Relaxed structures from a DFT study of one CO molecule in amorphous SiOCN with 11% H (modelled as Si40O40N18C10H14)

They can include metastable forms, forms that only their symmetry keeps from distorting, and reference structures, such as a clean host or a free molecule. Many lattices were held, and may come from another functional. Learned potentials proposed many of the starting structures, and made any amorphous part.

A cell of the film with one added CO (11 C, 14 H, 18 N, 41 O and 40 Si atoms), relaxed in r2SCAN+rVV10:
124
Lattice="11.5815 -0.0167 -0.0418 -0.0167 11.3919 0.1708 -0.0417 0.1703 11.4235" pbc="T T T"
Si 3.217 4.906 0.067
Si 3.891 7.579 0.342
Si 0.791 3.093 0.369
Si 6.063 5.61 0.501
O 5.446 7.098 0.52
Si 3.992 10.449 0.723
N 6.752 2.421 0.807
O 5.366 11.363 0.829
Si 5.262 1.575 1.023
N 1.974 2.105 1.123
Si 11.038 5.585 1.073
O 0.918 6.271 1.089
N 11.358 3.897 1.418
C 0.259 9.569 1.394
N 2.986 4.662 1.775
N 3.07 7.477 1.851
O 8.824 3.639 2.019
Si 7.221 3.537 2.099
N 6.409 5.072 2.078
Si 2.083 6.099 2.252
Si 2.852 2.974 2.374
N 10.292 6.416 2.365
H 9.273 6.463 2.378
O 0.014 10.088 2.377
N 3.675 10.14 2.371
H 6.173 8.211 2.481
H 11.089 1.086 2.627
Si 10.286 3.274 2.637
C 4.393 1.793 2.799
Si 3.789 8.5 2.985
N 10.519 1.682 3.231
Si 3.633 0.089 3.322
C 5.506 7.842 3.273
Si 5.984 6.006 3.487
O 6.91 2.971 3.575
O 1.939 3.175 3.712
O 10.446 4.275 3.899
Si 10.935 5.837 3.857
O 2.148 0.389 3.972
C 1.285 5.965 3.987
O 4.877 5.009 4.207
H 5.913 8.3 4.186
Si 5.72 2.175 4.327
H 7.893 7.182 4.417
N 2.839 8.472 4.377
O 6.415 0.744 4.659
H 8.095 5.435 4.659
C 7.371 6.255 4.671
Si 10.227 0.922 4.753
O 4.312 10.745 4.813
Si 1.705 4.312 4.871
O 8.929 11.315 4.949
O 10.193 6.479 5.135
Si 1.777 7.383 5.128
O 11.56 0.154 5.291
Si 1.579 0.136 5.485
Si 3.481 9.551 5.525
H 11.038 3.601 5.653
O 0.445 8.152 5.67
Si 7.487 11.361 5.747
O 3.04 4.299 5.799
Si 4.619 4.545 5.76
O 9.799 1.952 5.93
N 5.448 2.969 5.918
N 7.171 9.709 5.98
C 0.43 3.848 6.096
H 6.184 9.46 6.076
O 2.159 10.127 6.247
Si 10.722 7.465 6.323
Si 6.785 6.244 6.427
O 4.555 8.73 6.406
H 0.848 2.907 6.491
O 2.58 6.986 6.511
O 2.195 1.114 6.643
O 9.607 8.589 6.642
N 5.079 5.984 6.683
O 7.377 4.816 6.893
Si 4.06 7.313 7.135
Si 8.092 8.862 7.145
C 7.475 0.854 7.277
Si 9.208 1.708 7.426
O 7.293 7.462 7.373
Si 5.942 2.088 7.454
Si 0.286 4.791 7.657
C 11.067 6.428 7.792
O 4.557 1.325 7.877
O 8.963 3.181 7.96
Si 2.994 0.854 8.074
O 1.828 4.934 8.159
Si 7.773 4.186 8.3
H 10.09 6.273 8.262
O 10.48 1.189 8.411
O 8.197 9.732 8.53
H 0.102 6.989 8.563
O 11.352 3.66 8.732
N 4.07 7.97 8.712
O 3.188 10.691 8.756
O 3.89 3.853 8.877
Si 7.221 11.008 8.915
C 6.503 3.099 9.11
Si 2.292 3.755 9.15
O 8.51 5.397 9.083
O 5.733 10.315 9.12
C 1.935 1.888 9.256
Si 0.021 2.127 9.251
Si 4.271 9.583 9.342
H 3.665 7.33 9.399
Si 4.98 3.515 10.029
H 8.97 0.421 10.228
C 7.875 0.526 10.296
Si 7.506 2.356 10.622
Si 8.78 5.083 10.637
O 11.39 2.24 10.833
O 8.746 3.446 10.769
N 1.873 4.215 10.764
O 3.031 6.624 10.925
Si 2.682 1.657 11.04
N 4.294 2.262 11.05
N 4.876 4.836 11.092
O 10.14 5.796 11.122
N 4.018 9.295 11.069
O 7.503 5.781 11.303
H 7.56 11.362 11.364
O 2.735 11.471 11.511
